Relaxed crystal structures

Na4OI2 (I4/mmm), relaxed in HSE06:
{"group": "I4/mmm", "cell": {"a": 4.656, "c": 16.048}, "sites": [["Na", "4c", 0, 0.5, 0], ["Na", "4e", 0, 0, 0.1408], ["O", "2a", 0, 0, 0], ["I", "4e", 0, 0, 0.3475]]}

Ba2ThO4 (I4/mmm), relaxed in HSE06:
{"group": "I4/mmm", "cell": {"a": 4.561, "c": 13.537}, "sites": [["Th", "2a", 0, 0, 0], ["O", "4c", 0, 0.5, 0], ["O", "4e", 0, 0, 0.1705], ["Ba", "4e", 0, 0, 0.351]]}

Pb2MgO2Cl2 (I4/mmm), relaxed in HSE06:
{"group": "I4/mmm", "cell": {"a": 4.089, "c": 15.997}, "sites": [["Mg", "2a", 0, 0, 0], ["O", "4c", 0, 0.5, 0], ["Cl", "4e", 0, 0, 0.1685], ["Pb", "4e", 0, 0, 0.3981]]}

Sr2MgO2Cl2 (I4/mmm), relaxed in HSE06:
{"group": "I4/mmm", "cell": {"a": 4.072, "c": 15.293}, "sites": [["Mg", "2a", 0, 0, 0], ["O", "4c", 0, 0.5, 0], ["Cl", "4e", 0, 0, 0.1784], ["Sr", "4e", 0, 0, 0.3949]]}

Cs2PbCl4 (I4/mmm), relaxed in HSE06:
{"group": "I4/mmm", "cell": {"a": 5.689, "c": 17.468}, "sites": [["Pb", "2a", 0, 0, 0], ["Cl", "4c", 0, 0.5, 0], ["Cl", "4e", 0, 0, 0.1641], ["Cs", "4e", 0, 0, 0.3586]]}

Cs2PbI2Cl2 (I4/mmm), relaxed in HSE06:
{"group": "I4/mmm", "cell": {"a": 5.704, "c": 19.413}, "sites": [["Pb", "2a", 0, 0, 0], ["Cl", "4c", 0, 0.5, 0], ["I", "4e", 0, 0, 0.1661], ["Cs", "4e", 0, 0, 0.3679]]}

Cs2HgCl4 (I4/mmm), relaxed in HSE06:
{"group": "I4/mmm", "cell": {"a": 5.489, "c": 16.72}, "sites": [["Hg", "2a", 0, 0, 0], ["Cl", "4c", 0, 0.5, 0], ["Cl", "4e", 0, 0, 0.1531], ["Cs", "4e", 0, 0, 0.363]]}

Rb2ThO2Cl2 (I4/mmm), relaxed in HSE06:
{"group": "I4/mmm", "cell": {"a": 4.536, "c": 17.282}, "sites": [["Th", "2a", 0, 0, 0], ["O", "4c", 0, 0.5, 0], ["Cl", "4e", 0, 0, 0.1673], ["Rb", "4e", 0, 0, 0.3676]]}

Lu2BeO4 (I4/mmm), relaxed in HSE06:
{"group": "I4/mmm", "cell": {"a": 3.412, "c": 11.867}, "sites": [["Be", "2a", 0, 0, 0], ["O", "4c", 0, 0.5, 0], ["O", "4e", 0, 0, 0.1772], ["Lu", "4e", 0, 0, 0.3645]]}

Ba2ThO4 (I4/mmm), relaxed in r2SCAN:
{"group": "I4/mmm", "cell": {"a": 4.566, "c": 13.587}, "sites": [["Th", "2a", 0, 0, 0], ["O", "4c", 0, 0.5, 0], ["O", "4e", 0, 0, 0.1706], ["Ba", "4e", 0, 0, 0.3514]]}
